Relaxed structures from a DFT study of the reaction O-H* + Hf(NEtMe)4 → O-Hf(NEtMe)3* + HNEtMe (first ligand exchange) on hydroxylated monoclinic ZrO2(-111), with 4.5 bridging OH per nm²

They can include metastable forms and reference structures, such as a clean host or a free molecule. Learned potentials proposed many of the starting structures, and made any amorphous part.

A slab (C9H35HfN3O78Zr36), relaxed in r2SCAN+rVV10 with the first 45 atoms held:
162
Lattice="11.9703 0 0 -4.9808 11.1149 0 0 0 30" pbc="T T F"
H 0.136 2.003 6.001
H 6.455 5.707 6.001
H 0.808 9.414 6
H 7.439 2.711 6.131
H 1.79 6.416 6.131
H -3.862 10.115 6.135
O -0.314 2.757 6.399
O 6.005 6.461 6.4
O 0.357 10.167 6.4
O 7.946 3.331 6.665
O 2.297 7.037 6.664
O -3.355 10.739 6.665
O 10.665 0.424 7.316
O 5.014 4.129 7.315
O -0.636 7.834 7.316
O 4.149 0.677 7.63
O 8.146 0.699 7.563
Zr 9.684 2.355 7.648
O -1.501 4.382 7.631
O 2.496 4.404 7.561
Zr 4.033 6.059 7.648
O -3.155 8.109 7.562
O 4.819 8.087 7.63
Zr -1.617 9.764 7.648
Zr 3.741 2.632 8.046
Zr -1.91 6.337 8.046
Zr 4.411 10.042 8.046
Zr 6.226 0.108 8.101
Zr 0.575 3.813 8.1
Zr 6.894 7.518 8.101
O 1.751 2.014 8.175
O 8.07 5.719 8.178
O 2.42 9.424 8.178
Zr 0.501 0.4 8.405
Zr 6.821 4.106 8.405
Zr 1.17 7.811 8.405
O 5.89 2.14 8.743
O 0.24 5.845 8.743
O 6.559 9.55 8.743
O -0.659 2.231 9.026
O 5.661 5.936 9.027
O 0.01 9.641 9.027
O 8.57 3.07 9.241
O 2.919 6.775 9.241
O -2.731 10.48 9.241
O 3.792 3.007 9.976
O -1.863 6.694 9.991
O 4.469 10.425 10
O 6.69 0.181 10.317
O 1.02 3.901 10.306
O 7.354 7.597 10.339
O 0.243 0.316 10.546
O 6.568 4.018 10.542
O 0.916 7.729 10.543
Zr 5.568 2.022 10.839
Zr -0.094 5.734 10.837
Zr 6.211 9.459 10.89
O 4.251 0.468 11.039
O 4.919 7.875 11.029
O -1.404 4.165 11.077
Zr -0.272 2.336 11.172
Zr 6.041 6.036 11.164
Zr 0.395 9.748 11.162
Zr -2.68 10.962 11.246
Zr 8.619 3.526 11.284
Zr 2.972 7.266 11.252
O 9.753 1.727 11.434
O 4.083 5.445 11.385
O -1.574 9.133 11.386
Zr 8.462 0.144 11.617
Zr 2.776 3.876 11.558
Zr -2.88 7.569 11.587
O 1.788 1.877 11.86
O 8.105 5.537 11.914
O 2.466 9.292 11.898
O 7.302 1.975 12.085
O 1.643 5.701 12.097
O -3.996 9.415 12.126
O 4.553 2.97 12.392
O -1.092 6.623 12.429
O 5.237 10.311 12.502
O -0.22 2.776 13.214
O 6.077 6.475 13.198
O 0.415 10.13 13.18
O 3.318 7.332 13.381
O -2.329 11.073 13.388
O 8.932 3.587 13.543
O 8.161 0.066 13.742
O 2.441 3.747 13.661
O -3.229 7.445 13.679
Zr 1.528 1.763 14.001
Zr 7.821 5.45 14.037
Zr 2.167 9.182 14.018
Zr 4.547 3.241 14.345
Zr 2.147 5.793 14.298
Zr -3.549 9.488 14.311
O 0.253 0.181 14.357
O 5.654 1.413 14.439
Zr 7.628 2.009 14.366
Zr -1.059 6.984 14.36
O 0.945 7.59 14.351
O 6.571 3.843 14.469
Zr 5.268 10.661 14.57
Zr -1.231 3.648 14.814
O 0.198 5.201 14.794
O 4.173 5.221 14.775
Zr 4.961 7.221 14.782
O -1.485 8.91 14.774
O 6.506 8.883 14.827
Zr -0.703 10.951 14.762
O 3.979 9.101 15.048
O 9.829 1.664 15.114
O -2.327 5.474 15.073
O 3.284 1.784 15.156
O 0.526 2.608 15.736
O 1.097 10.113 15.742
O 6.717 6.275 15.753
O 2.993 6.804 16.045
O -2.596 10.542 16.024
H 1.594 10.856 16.129
H 1.09 3.192 16.251
H 7.232 6.868 16.308
H 1.969 0.213 16.395
O 7.52 1.613 16.39
H 2.516 7.555 16.418
H 8.127 4.247 17.003
H 5.795 8.223 17.006
N 5.203 10.782 17.03
H -0.043 0.854 17.139
Hf 9.237 1.602 17.208
N 10.153 3.591 17.197
H 0.46 5.277 17.165
H 3.549 9.557 17.346
H 9.248 5.518 17.443
H 7.247 10.259 17.394
C 9.023 4.46 17.595
C 6.529 11.062 17.596
C 4.513 9.744 17.823
C 5.286 8.437 17.947
H -0.009 2.962 18.07
C -0.014 5.112 18.134
C -0.736 3.77 18.191
H 4.626 7.607 18.2
H -0.701 5.942 18.314
H 11.472 0.081 18.688
H 6.776 0.993 18.711
H 8.771 4.296 18.65
H 6.067 8.494 18.709
H 4.306 10.131 18.831
H 0.756 5.154 18.907
N 8.741 1.489 19.216
H -1.167 3.656 19.195
C 7.35 1.253 19.605
H 6.644 3.298 19.6
H 10.66 1.592 20.079
H 7.303 0.38 20.276
C 6.676 2.445 20.28
C 9.613 1.489 20.373
H 5.65 2.195 20.56
H 9.523 0.551 20.945
H 9.4 2.311 21.072
H 7.2 2.75 21.188

A slab (C9H35HfN3O78Zr36), relaxed in r2SCAN+rVV10 with the first 45 atoms held:
162
Lattice="11.9703 0 0 -4.9808 11.1149 0 0 0 30" pbc="T T F"
H 0.136 2.003 6.001
H 6.455 5.707 6.001
H 0.808 9.414 6
H 7.439 2.711 6.131
H 1.79 6.416 6.131
H -3.862 10.115 6.135
O -0.314 2.757 6.399
O 6.005 6.461 6.4
O 0.357 10.167 6.4
O 7.946 3.331 6.665
O 2.297 7.037 6.664
O -3.355 10.739 6.665
O 10.665 0.424 7.316
O 5.014 4.129 7.315
O -0.636 7.834 7.316
O 4.149 0.677 7.63
O 8.146 0.699 7.563
Zr 9.684 2.355 7.648
O -1.501 4.382 7.631
O 2.496 4.404 7.561
Zr 4.033 6.059 7.648
O -3.155 8.109 7.562
O 4.819 8.087 7.63
Zr -1.617 9.764 7.648
Zr 3.741 2.632 8.046
Zr -1.91 6.337 8.046
Zr 4.411 10.042 8.046
Zr 6.226 0.108 8.101
Zr 0.575 3.813 8.1
Zr 6.894 7.518 8.101
O 1.751 2.014 8.175
O 8.07 5.719 8.178
O 2.42 9.424 8.178
Zr 0.501 0.4 8.405
Zr 6.821 4.106 8.405
Zr 1.17 7.811 8.405
O 5.89 2.14 8.743
O 0.24 5.845 8.743
O 6.559 9.55 8.743
O -0.659 2.231 9.026
O 5.661 5.936 9.027
O 0.01 9.641 9.027
O 8.57 3.07 9.241
O 2.919 6.775 9.241
O -2.731 10.48 9.241
O 3.793 3.009 9.975
O -1.866 6.691 9.993
O 4.471 10.424 10
O 6.69 0.182 10.316
O 1.018 3.903 10.306
O 7.356 7.595 10.34
O 0.242 0.314 10.547
O 6.571 4.02 10.542
O 0.915 7.728 10.542
Zr 5.568 2.023 10.839
Zr -0.095 5.734 10.838
Zr 6.214 9.456 10.888
O 4.251 0.469 11.036
O 4.921 7.875 11.029
O -1.405 4.165 11.082
Zr -0.273 2.336 11.172
Zr 6.042 6.036 11.167
Zr 0.395 9.747 11.158
Zr -2.679 10.961 11.245
Zr 8.618 3.526 11.288
Zr 2.972 7.267 11.251
O 9.753 1.726 11.434
O 4.084 5.448 11.386
O -1.576 9.13 11.383
Zr 8.459 0.145 11.614
Zr 2.777 3.879 11.556
Zr -2.879 7.565 11.594
O 1.789 1.881 11.853
O 8.105 5.532 11.928
O 2.467 9.292 11.892
O 7.301 1.978 12.085
O 1.642 5.703 12.096
O -3.996 9.41 12.13
O 4.556 2.976 12.39
O -1.093 6.622 12.433
O 5.239 10.308 12.502
O -0.225 2.771 13.215
O 6.08 6.48 13.2
O 0.417 10.127 13.17
O 3.313 7.337 13.379
O -2.327 11.074 13.379
O 8.93 3.579 13.555
O 8.157 0.066 13.734
O 2.44 3.751 13.656
O -3.235 7.443 13.688
Zr 1.532 1.767 13.991
Zr 2.166 9.183 14.012
Zr 7.814 5.451 14.055
O 0.26 0.18 14.339
Zr 4.55 3.244 14.343
Zr 2.148 5.794 14.3
Zr -3.544 9.489 14.31
O 5.657 1.418 14.429
Zr 7.631 2.003 14.375
Zr -1.058 6.978 14.365
O 0.946 7.589 14.363
O 6.575 3.846 14.502
Zr 5.271 10.663 14.558
Zr -1.232 3.638 14.826
O 0.196 5.199 14.801
O 4.177 5.224 14.757
Zr 4.959 7.228 14.782
O -1.484 8.909 14.76
Zr -0.701 10.955 14.752
O 6.511 8.892 14.866
O 3.98 9.108 15.045
O 9.831 1.637 15.122
O 3.287 1.79 15.15
O -2.327 5.468 15.082
O 0.541 2.619 15.721
O 1.086 10.128 15.723
O 6.701 6.311 15.777
O 3.019 6.798 16.043
O -2.56 10.551 16.015
H 1.577 10.873 16.115
H 1.102 3.195 16.248
H 7.196 6.995 16.241
H 2.026 0.23 16.39
O 7.522 1.57 16.392
H 2.558 7.543 16.444
H 0.02 0.862 16.898
H 8.137 4.24 17.036
N 5.279 10.76 17.074
Hf 9.232 1.539 17.229
N 10.148 3.534 17.201
H 0.461 5.182 17.211
H 2.832 9.474 17.177
H 7.343 10.272 17.204
H 5.278 8.664 17.305
C 6.662 11.095 17.445
H 9.295 5.486 17.452
C 9.047 4.435 17.612
C 4.895 9.557 17.829
H -0.028 2.839 18.051
C 3.411 9.412 18.096
C -0.739 3.656 18.202
C 0.012 4.984 18.186
H -0.651 5.819 18.421
H 11.746 0.163 18.527
H 3.211 8.443 18.561
H 8.81 4.279 18.671
H 6.629 1.402 18.773
H 5.419 9.572 18.796
H 3.062 10.193 18.773
H 0.805 4.975 18.937
N 8.661 1.494 19.216
H -1.172 3.515 19.202
C 7.268 1.506 19.654
H 6.908 3.64 19.779
H 10.603 1.216 19.986
H 7.079 0.623 20.289
C 9.565 1.274 20.328
C 6.848 2.759 20.42
H 9.34 0.329 20.849
H 5.816 2.663 20.765
H 9.527 2.073 21.081
H 7.474 2.93 21.297

A slab (C9H35HfN3O78Zr36), relaxed in r2SCAN+rVV10 with the first 45 atoms held:
162
Lattice="11.9703 0 0 -4.9808 11.1149 0 0 0 30" pbc="T T F"
H 0.136 2.003 6.001
H 6.455 5.707 6.001
H 0.808 9.414 6
H 7.439 2.711 6.131
H 1.79 6.416 6.131
H -3.862 10.115 6.135
O -0.314 2.757 6.399
O 6.005 6.461 6.4
O 0.357 10.167 6.4
O 7.946 3.331 6.665
O 2.297 7.037 6.664
O -3.355 10.739 6.665
O 10.665 0.424 7.316
O 5.014 4.129 7.315
O -0.636 7.834 7.316
O 4.149 0.677 7.63
O 8.146 0.699 7.563
Zr 9.684 2.355 7.648
O -1.501 4.382 7.631
O 2.496 4.404 7.561
Zr 4.033 6.059 7.648
O -3.155 8.109 7.562
O 4.819 8.087 7.63
Zr -1.617 9.764 7.648
Zr 3.741 2.632 8.046
Zr -1.91 6.337 8.046
Zr 4.411 10.042 8.046
Zr 6.226 0.108 8.101
Zr 0.575 3.813 8.1
Zr 6.894 7.518 8.101
O 1.751 2.014 8.175
O 8.07 5.719 8.178
O 2.42 9.424 8.178
Zr 0.501 0.4 8.405
Zr 6.821 4.106 8.405
Zr 1.17 7.811 8.405
O 5.89 2.14 8.743
O 0.24 5.845 8.743
O 6.559 9.55 8.743
O -0.659 2.231 9.026
O 5.661 5.936 9.027
O 0.01 9.641 9.027
O 8.57 3.07 9.241
O 2.919 6.775 9.241
O -2.731 10.48 9.241
O 3.792 3.007 9.976
O -1.866 6.691 9.993
O 4.47 10.424 9.998
O 6.689 0.183 10.317
O 1.018 3.901 10.307
O 7.356 7.594 10.34
O 0.244 0.316 10.546
O 6.57 4.02 10.542
O 0.914 7.728 10.543
Zr 5.567 2.024 10.84
Zr -0.095 5.733 10.838
Zr 6.214 9.457 10.886
O 4.251 0.469 11.037
O 4.921 7.875 11.031
O -1.404 4.165 11.083
Zr -0.273 2.336 11.173
Zr 6.041 6.035 11.166
Zr 0.394 9.748 11.159
Zr -2.679 10.961 11.246
Zr 8.617 3.527 11.287
Zr 2.971 7.266 11.251
O 9.751 1.728 11.432
O 4.083 5.446 11.383
O -1.575 9.131 11.385
Zr 8.458 0.147 11.611
Zr 2.777 3.877 11.558
Zr -2.88 7.566 11.593
O 1.79 1.879 11.858
O 8.103 5.532 11.929
O 2.465 9.292 11.891
O 7.299 1.981 12.087
O 1.641 5.699 12.096
O -3.995 9.411 12.128
O 4.558 2.976 12.395
O -1.094 6.622 12.431
O 5.242 10.315 12.492
O -0.225 2.767 13.217
O 6.077 6.473 13.201
O 0.414 10.132 13.175
O 3.311 7.327 13.375
O -2.322 11.074 13.386
O 8.927 3.58 13.556
O 8.157 0.071 13.726
O 2.442 3.749 13.66
O -3.234 7.443 13.687
Zr 1.533 1.766 13.998
Zr 2.162 9.181 14.011
Zr 7.814 5.45 14.054
O 0.263 0.18 14.342
Zr 4.549 3.244 14.35
Zr 2.147 5.793 14.299
Zr -3.544 9.489 14.313
O 5.657 1.416 14.439
Zr 7.63 1.998 14.376
Zr -1.06 6.977 14.363
O 0.943 7.586 14.356
O 6.576 3.843 14.513
Zr 5.275 10.671 14.548
Zr -1.236 3.638 14.823
O 0.194 5.194 14.791
O 4.172 5.224 14.775
Zr 4.959 7.23 14.778
O -1.482 8.908 14.769
Zr -0.699 10.951 14.762
O 6.512 8.891 14.856
O 3.984 9.114 15.005
O 9.829 1.642 15.122
O -2.328 5.471 15.08
O 3.287 1.788 15.157
O 0.53 2.606 15.733
O 1.102 10.112 15.734
O 6.702 6.315 15.775
O 3.009 6.821 16.041
O -2.577 10.545 16.022
H 1.603 10.854 16.12
H 7.198 6.999 16.236
H 1.092 3.18 16.26
H 1.999 0.22 16.395
O 7.529 1.523 16.393
H 2.53 7.568 16.418
H 0.003 0.807 16.987
H 8.1 4.189 16.952
N 5.253 10.728 17.031
H 0.416 5.249 17.15
Hf 9.237 1.524 17.229
N 10.123 3.537 17.189
H 5.331 8.642 17.232
H 3.725 9.349 17.326
H 9.2 5.458 17.441
H 7.297 10.222 17.351
C 6.599 11.051 17.525
C 8.978 4.397 17.571
C 4.756 9.49 17.65
H -0.034 2.935 18.068
C -0.06 5.086 18.118
C -0.77 3.737 18.182
H -0.756 5.91 18.289
H 11.6 0.153 18.602
H 8.693 4.215 18.614
H 6.696 1.116 18.729
H 0.707 5.141 18.893
N 8.704 1.485 19.234
H -1.197 3.627 19.186
C 4.816 9.389 19.167
H 4.403 8.424 19.467
C 7.313 1.276 19.615
H 5.834 9.444 19.556
H 4.224 10.177 19.63
H 10.609 1.61 20.074
H 6.889 2.132 20.156
H 7.207 0.395 20.269
C 9.566 1.553 20.404
H 9.317 3.675 20.837
H 9.487 0.619 20.987
C 9.285 2.715 21.357
H 8.305 2.622 21.825
H 10.031 2.734 22.155

A slab (C9H35HfN3O78Zr36), relaxed in r2SCAN+rVV10 with the first 45 atoms held:
162
Lattice="11.9703 0 0 -4.9808 11.1149 0 0 0 30" pbc="T T F"
H 0.136 2.003 6.001
H 6.455 5.707 6.001
H 0.808 9.414 6
H 7.439 2.71 6.131
H 1.79 6.416 6.131
H -3.862 10.115 6.135
O -0.314 2.757 6.399
O 6.005 6.461 6.4
O 0.357 10.167 6.4
O 7.946 3.331 6.665
O 2.297 7.037 6.664
O -3.355 10.739 6.665
O 10.665 0.424 7.316
O 5.014 4.129 7.315
O -0.636 7.834 7.316
O 4.15 0.677 7.63
O 8.146 0.699 7.563
Zr 9.684 2.355 7.648
O -1.501 4.382 7.631
O 2.496 4.404 7.561
Zr 4.033 6.059 7.648
O -3.154 8.109 7.562
O 4.819 8.087 7.63
Zr -1.617 9.764 7.648
Zr 3.741 2.632 8.046
Zr -1.91 6.337 8.046
Zr 4.411 10.042 8.046
Zr 6.226 0.108 8.101
Zr 0.575 3.813 8.1
Zr 6.894 7.518 8.101
O 1.75 2.014 8.175
O 8.07 5.719 8.178
O 2.42 9.424 8.178
Zr 0.501 0.4 8.405
Zr 6.821 4.106 8.405
Zr 1.17 7.811 8.405
O 5.89 2.14 8.743
O 0.24 5.845 8.743
O 6.559 9.55 8.743
O -0.659 2.231 9.026
O 5.661 5.936 9.027
O 0.01 9.641 9.027
O 8.57 3.07 9.241
O 2.919 6.775 9.241
O -2.731 10.48 9.24
O 3.793 3.01 9.975
O -1.865 6.692 9.993
O 4.47 10.426 10
O 6.69 0.182 10.316
O 1.019 3.903 10.305
O 7.355 7.595 10.341
O 0.242 0.314 10.546
O 6.57 4.02 10.542
O 0.915 7.728 10.543
Zr 5.569 2.023 10.839
Zr -0.095 5.734 10.838
Zr 6.211 9.457 10.888
O 4.251 0.468 11.035
O 4.92 7.875 11.029
O -1.406 4.165 11.079
Zr -0.273 2.336 11.168
Zr 6.042 6.036 11.165
Zr 0.395 9.748 11.159
Zr -2.679 10.96 11.244
Zr 8.617 3.524 11.288
Zr 2.971 7.266 11.253
O 9.753 1.727 11.433
O 4.083 5.447 11.385
O -1.575 9.13 11.385
Zr 8.459 0.148 11.616
Zr 2.777 3.879 11.557
Zr -2.879 7.566 11.593
O 1.79 1.88 11.852
O 8.105 5.532 11.928
O 2.467 9.294 11.893
O 7.3 1.977 12.088
O 1.64 5.701 12.1
O -3.996 9.412 12.128
O 4.556 2.972 12.394
O -1.092 6.619 12.434
O 5.238 10.31 12.501
O -0.222 2.778 13.207
O 6.08 6.48 13.197
O 0.418 10.132 13.172
O 3.312 7.336 13.378
O -2.324 11.074 13.379
O 8.928 3.575 13.555
O 8.159 0.07 13.737
O 2.438 3.75 13.658
O -3.234 7.446 13.686
Zr 1.534 1.767 13.988
Zr 2.168 9.183 14.011
Zr 7.814 5.453 14.051
O 0.261 0.182 14.338
Zr 4.552 3.245 14.346
Zr 2.143 5.793 14.307
Zr -3.545 9.491 14.309
O 5.663 1.418 14.45
Zr 7.634 2.001 14.392
Zr -1.056 6.981 14.365
O 0.947 7.59 14.354
O 6.577 3.846 14.505
Zr 5.273 10.667 14.56
Zr -1.238 3.635 14.812
O 0.2 5.204 14.836
O 4.176 5.223 14.759
Zr 4.958 7.228 14.779
O -1.485 8.909 14.766
Zr -0.701 10.955 14.755
O 6.513 8.894 14.865
O 3.983 9.11 15.038
O 9.837 1.638 15.128
O 3.288 1.789 15.148
O -2.324 5.471 15.066
O 0.535 2.613 15.712
O 1.087 10.121 15.725
O 6.701 6.314 15.773
O 3.025 6.803 16.041
O -2.566 10.556 16.016
H 1.577 10.86 16.128
H 1.087 3.213 16.222
H 7.194 7 16.236
H 2.022 0.24 16.382
O 7.547 1.584 16.416
H 2.565 7.548 16.444
H -0.017 0.933 16.949
H 8.113 4.187 16.87
H 2.844 9.446 17.141
N 5.285 10.759 17.056
N 10.127 3.559 17.18
H -4.603 10.357 17.246
Hf 9.262 1.545 17.25
H 5.28 8.658 17.258
H 9.185 5.466 17.411
C 11.622 0.029 17.476
C 8.961 4.402 17.527
H -0.142 4.786 17.499
C 4.903 9.545 17.795
H 0.025 3.113 18.02
C -0.669 3.956 17.998
C 3.419 9.403 18.063
H 11.68 0.202 18.563
H 8.626 4.222 18.554
H 3.219 8.446 18.551
H 3.066 10.2 18.72
H 6.786 2.028 18.791
H 5.434 9.544 18.758
N 8.764 1.49 19.264
C -0.954 4.378 19.435
H -1.481 5.33 19.489
C 7.388 1.758 19.66
H -1.543 3.631 19.964
H -0.004 4.499 19.959
H 6.904 0.891 20.133
H 10.662 1.259 20.103
C 9.613 1.268 20.423
H 7.338 2.589 20.381
H 4.49 10.217 20.598
H 9.517 2.119 21.12
C 4.353 11.105 21.215
H 3.336 11.091 21.607
H 5.035 11.038 22.066

A slab (C9H35HfN3O78Zr36), relaxed in r2SCAN+rVV10 with the first 45 atoms held:
162
Lattice="11.9703 0 0 -4.9808 11.1149 0 0 0 30" pbc="T T F"
H 0.136 2.003 6.001
H 6.455 5.707 6.001
H 0.808 9.414 6
H 7.439 2.711 6.131
H 1.79 6.416 6.131
H -3.862 10.115 6.135
O -0.314 2.757 6.399
O 6.005 6.461 6.4
O 0.357 10.167 6.4
O 7.946 3.331 6.665
O 2.297 7.037 6.664
O -3.355 10.739 6.665
O 10.665 0.424 7.316
O 5.014 4.129 7.315
O -0.636 7.834 7.316
O 4.149 0.677 7.63
O 8.146 0.699 7.563
Zr 9.684 2.355 7.648
O -1.501 4.382 7.631
O 2.496 4.404 7.561
Zr 4.033 6.059 7.648
O -3.155 8.109 7.562
O 4.819 8.087 7.63
Zr -1.617 9.764 7.648
Zr 3.741 2.632 8.046
Zr -1.91 6.337 8.046
Zr 4.411 10.042 8.046
Zr 6.226 0.108 8.101
Zr 0.575 3.813 8.1
Zr 6.894 7.518 8.101
O 1.751 2.014 8.175
O 8.07 5.719 8.178
O 2.42 9.424 8.178
Zr 0.501 0.4 8.405
Zr 6.821 4.106 8.405
Zr 1.17 7.811 8.405
O 5.89 2.14 8.743
O 0.24 5.845 8.743
O 6.559 9.55 8.743
O -0.659 2.231 9.026
O 5.661 5.936 9.027
O 0.01 9.641 9.027
O 8.57 3.07 9.241
O 2.919 6.775 9.241
O -2.731 10.48 9.241
O 3.802 3.02 9.99
O -1.841 6.748 9.97
O 4.467 10.426 9.993
O 6.684 0.198 10.32
O 1.036 3.9 10.314
O 7.351 7.616 10.312
O 0.246 0.324 10.545
O 6.555 4.01 10.546
O 0.911 7.727 10.542
Zr -0.09 5.739 10.837
Zr 6.229 9.449 10.845
Zr 5.559 2.03 10.854
O 4.242 0.467 11.004
O -1.408 4.159 10.974
O 4.923 7.876 11.005
Zr -0.286 2.345 11.163
Zr 8.623 3.545 11.247
Zr 6.038 6.044 11.165
Zr 0.392 9.744 11.185
Zr 2.975 7.286 11.273
Zr -2.677 10.979 11.259
O 9.745 1.717 11.426
O 4.102 5.444 11.449
O -1.553 9.14 11.449
Zr 8.414 0.145 11.599
Zr 2.781 3.872 11.58
Zr -2.881 7.574 11.558
O 8.102 5.578 11.833
O 1.777 1.891 11.892
O 2.449 9.296 11.883
O 7.3 1.979 12.127
O 1.674 5.702 12.075
O -3.999 9.424 12.107
O -1.201 6.501 12.402
O 4.538 2.893 12.459
O 5.205 10.284 12.458
O -0.212 2.876 13.191
O 6.12 6.511 13.205
O 0.462 10.329 13.193
O 8.996 3.65 13.373
O 3.437 7.443 13.432
O -2.315 11.101 13.401
O 8.105 0.021 13.717
O 2.474 3.811 13.696
O -3.202 7.473 13.667
O 0.841 7.625 13.772
Zr 1.526 1.812 14.026
Zr 7.898 5.466 13.964
Zr 2.15 9.154 14.063
O 6.577 3.895 14.227
O 0.259 0.207 14.284
Zr 7.743 2.084 14.326
Zr 2.073 5.874 14.265
Zr -1.057 7.007 14.316
Zr -3.518 9.519 14.303
Zr 4.582 3.331 14.396
Zr 5.255 10.694 14.387
O 9.843 1.54 14.782
Zr -1.352 3.564 14.77
O 0.209 5.284 14.848
Zr 5.089 7.25 14.832
O 6.494 8.909 14.81
O -1.474 8.953 14.764
Zr -0.661 10.997 14.778
O 5.816 1.545 14.873
O 4.125 5.32 14.986
O 3.316 1.811 15.118
O -2.296 5.469 15.076
O 3.963 9.251 15.354
O 6.871 6.216 15.682
O 1.002 9.935 15.704
O 0.391 2.628 15.764
O 2.36 7.261 15.816
O 8.652 3.187 16.002
O -2.658 10.559 16.032
H 0.904 3.276 16.259
H 7.376 6.759 16.293
H 1.864 0.197 16.425
H 8.2 3.955 16.37
H 1.459 10.202 16.564
H 8.834 0.318 16.833
H -0.168 7.706 17.013
H 6.113 10.008 16.988
H 7.344 1.193 17.156
Hf 3.041 8.379 17.236
N 4.963 7.449 17.402
H 4.045 5.546 17.466
H 1.227 5.694 17.518
C 8.052 0.465 17.578
H -1.151 6.339 17.609
H 5.792 5.516 17.709
H 7.047 7.809 17.703
H 5.309 1.012 17.914
C 4.876 6.075 17.931
C -0.376 7.064 17.879
N 2.437 10.322 17.944
H -0.445 10.527 17.874
C 6.009 9.657 18.015
C 6.066 8.141 18.083
C 0.909 6.369 18.323
H 8.525 0.957 18.441
H 5.077 10.047 18.437
C 5.115 0.104 18.492
N 1.98 7.312 18.624
H 6.834 10.085 18.588
H -0.769 7.715 18.665
H 4.726 6.084 19.017
C 1.427 10.561 18.985
H 6.06 7.841 19.141
H 0.705 5.743 19.201
H 4.485 0.385 19.339
H 1.167 9.608 19.445
H 6.851 0.076 19.772
C 2.271 7.427 20.038
H 3.048 8.182 20.213
H 2.636 6.48 20.462
H 1.396 7.732 20.632
